Relaxed crystal structures

Fe2CuGe (P63/mmc), relaxed in r2SCAN:
{"group": "P6_3/mmc", "cell": {"a": 4.023, "c": 7.574}, "sites": [["Fe", "4f", "1/3", "2/3", 0.5778], ["Cu", "2c", "1/3", "2/3", 0.25], ["Ge", "2b", 0, 0, 0.25]]}

Fe2CuGe (P63/mcm), relaxed in r2SCAN:
{"group": "P6_3/mcm", "cell": {"a": 9.03, "c": 4.203}, "sites": [["Cu", "6g", 0.1654, 0, 0.25], ["Ge", "6g", 0.6665, 0, 0.25], ["Fe", "12j", 0.4922, 0.6659, 0.25]]}

Fe2CuGe (P4/mmm), relaxed in r2SCAN:
{"group": "P4/mmm", "cell": {"a": 3.634, "c": 14.908}, "sites": [["Fe", "2f", 0, 0.5, 0], ["Ge", "2g", 0, 0, 0.1247], ["Fe", "2h", 0.5, 0.5, 0.1218], ["Fe", "4i", 0, 0.5, 0.2493], ["Ge", "2g", 0, 0, 0.375], ["Cu", "2h", 0.5, 0.5, 0.3756], ["Cu", "2e", 0, 0.5, 0.5]]}

Fe2CuGe (P4/mmm), relaxed in r2SCAN:
{"group": "P4/mmm", "cell": {"a": 3.66, "c": 69.949}, "sites": [["Fe", "2f", 0, 0.5, 0], ["Ge", "2g", 0, 0, 0.0262], ["Fe", "2h", 0.5, 0.5, 0.0262], ["Fe", "4i", 0, 0.5, 0.0525], ["Ge", "2g", 0, 0, 0.0787], ["Fe", "2h", 0.5, 0.5, 0.0787], ["Fe", "4i", 0, 0.5, 0.1049], ["Ge", "2g", 0, 0, 0.1312], ["Fe", "2h", 0.5, 0.5, 0.1312], ["Fe", "4i", 0, 0.5, 0.1574], ["Ge", "2g", 0, 0, 0.1836], ["Fe", "2h", 0.5, 0.5, 0.1837], ["Fe", "4i", 0, 0.5, 0.2099], ["Ge", "2g", 0, 0, 0.2361], ["Fe", "2h", 0.5, 0.5, 0.2362], ["Fe", "4i", 0, 0.5, 0.2623], ["Ge", "2g", 0, 0, 0.2887], ["Fe", "2h", 0.5, 0.5, 0.2882], ["Fe", "4i", 0, 0.5, 0.3151], ["Ge", "2g", 0, 0, 0.3417], ["Cu", "2h", 0.5, 0.5, 0.3417], ["Cu", "4i", 0, 0.5, 0.368], ["Ge", "2g", 0, 0, 0.3945], ["Cu", "2h", 0.5, 0.5, 0.3945], ["Cu", "4i", 0, 0.5, 0.4209], ["Ge", "2g", 0, 0, 0.4473], ["Cu", "2h", 0.5, 0.5, 0.4472], ["Cu", "4i", 0, 0.5, 0.4736], ["Ge", "1b", 0, 0, 0.5], ["Cu", "1d", 0.5, 0.5, 0.5]]}

Fe2CuGe (P-3m1), relaxed in r2SCAN:
{"group": "P-3m1", "cell": {"a": 5.19, "c": 38.015}, "sites": [["Ge", "2d", "1/3", "2/3", 0.0278], ["Fe", "6i", 0.8333, 0.1667, 0.0278], ["Ge", "2c", 0, 0, 0.0834], ["Fe", "6i", 0.5, 0.5, 0.0834], ["Ge", "2d", "2/3", "1/3", 0.1389], ["Fe", "6i", 0.1665, 0.8335, 0.139], ["Ge", "2d", "1/3", "2/3", 0.1945], ["Fe", "6i", 0.8333, 0.1667, 0.1945], ["Ge", "2c", 0, 0, 0.2503], ["Fe", "6i", 0.5007, 0.4993, 0.2498], ["Ge", "2d", "2/3", "1/3", 0.3066], ["Fe", "6i", 0.1699, 0.8301, 0.3049], ["Ge", "2d", "1/3", "2/3", 0.3616], ["Cu", "6i", 0.8368, 0.1632, 0.3614], ["Ge", "2d", "2/3", "1/3", 0.4168], ["Cu", "6i", 0.165, 0.835, 0.417], ["Ge", "2d", "1/3", "2/3", 0.4726], ["Cu", "6i", 0.8354, 0.1646, 0.4723]]}

Fe2CuGe (P-3m1), relaxed in r2SCAN:
{"group": "P-3m1", "cell": {"a": 5.133, "c": 39.897}, "sites": [["Ge", "2d", "1/3", "2/3", 0.0266], ["Fe", "6i", 0.8333, 0.1667, 0.0266], ["Ge", "2c", 0, 0, 0.0799], ["Fe", "6i", 0.5, 0.5, 0.08], ["Ge", "2d", "2/3", "1/3", 0.1332], ["Fe", "6i", 0.1664, 0.8336, 0.1333], ["Ge", "2d", "1/3", "2/3", 0.1863], ["Fe", "6i", 0.8337, 0.1663, 0.1865], ["Ge", "2c", 0, 0, 0.2404], ["Fe", "6i", 0.5001, 0.4999, 0.2392], ["Ge", "2d", "2/3", "1/3", 0.2924], ["Fe", "6i", 0.1692, 0.8308, 0.2931], ["Ge", "2c", 0, 0, 0.3433], ["Ge", "2d", "1/3", "2/3", 0.3441], ["Ge", "2d", "2/3", "1/3", 0.3998], ["Cu", "6i", 0.1661, 0.8339, 0.3943], ["Cu", "2d", "1/3", "2/3", 0.448], ["Cu", "6i", 0.836, 0.164, 0.449], ["Cu", "1b", 0, 0, 0.5], ["Cu", "3f", 0.5, 0, 0.5]]}

Fe2CuGe (P4/mmm), relaxed in r2SCAN:
{"group": "P4/mmm", "cell": {"a": 3.664, "c": 18.377}, "sites": [["Fe", "2f", 0, 0.5, 0], ["Ge", "2g", 0, 0, 0.0995], ["Fe", "2h", 0.5, 0.5, 0.0988], ["Fe", "4i", 0, 0.5, 0.1982], ["Ge", "2g", 0, 0, 0.2996], ["Fe", "2h", 0.5, 0.5, 0.2952], ["Cu", "4i", 0, 0.5, 0.3996], ["Ge", "1b", 0, 0, 0.5], ["Cu", "1d", 0.5, 0.5, 0.5]]}

Fe2CuGe (I4/mmm), relaxed in r2SCAN:
{"group": "I4/mmm", "cell": {"a": 3.6, "c": 7.616}, "sites": [["Ge", "2a", 0, 0, 0], ["Cu", "2b", 0, 0, 0.5], ["Fe", "4d", 0, 0.5, 0.25]]}

Fe2CuGe (P4/mmm), relaxed in r2SCAN:
{"group": "P4/mmm", "cell": {"a": 3.649, "c": 25.876}, "sites": [["Fe", "2e", 0, 0.5, 0.5], ["Fe", "2g", 0, 0, 0.2887], ["Fe", "2g", 0, 0, 0.4287], ["Fe", "4i", 0, 0.5, 0.2154], ["Fe", "4i", 0, 0.5, 0.3581], ["Cu", "1c", 0.5, 0.5, 0], ["Cu", "2h", 0.5, 0.5, 0.1414], ["Cu", "4i", 0, 0.5, 0.0718], ["Ge", "1a", 0, 0, 0], ["Ge", "2g", 0, 0, 0.1453], ["Ge", "2h", 0.5, 0.5, 0.2861], ["Ge", "2h", 0.5, 0.5, 0.4289]]}
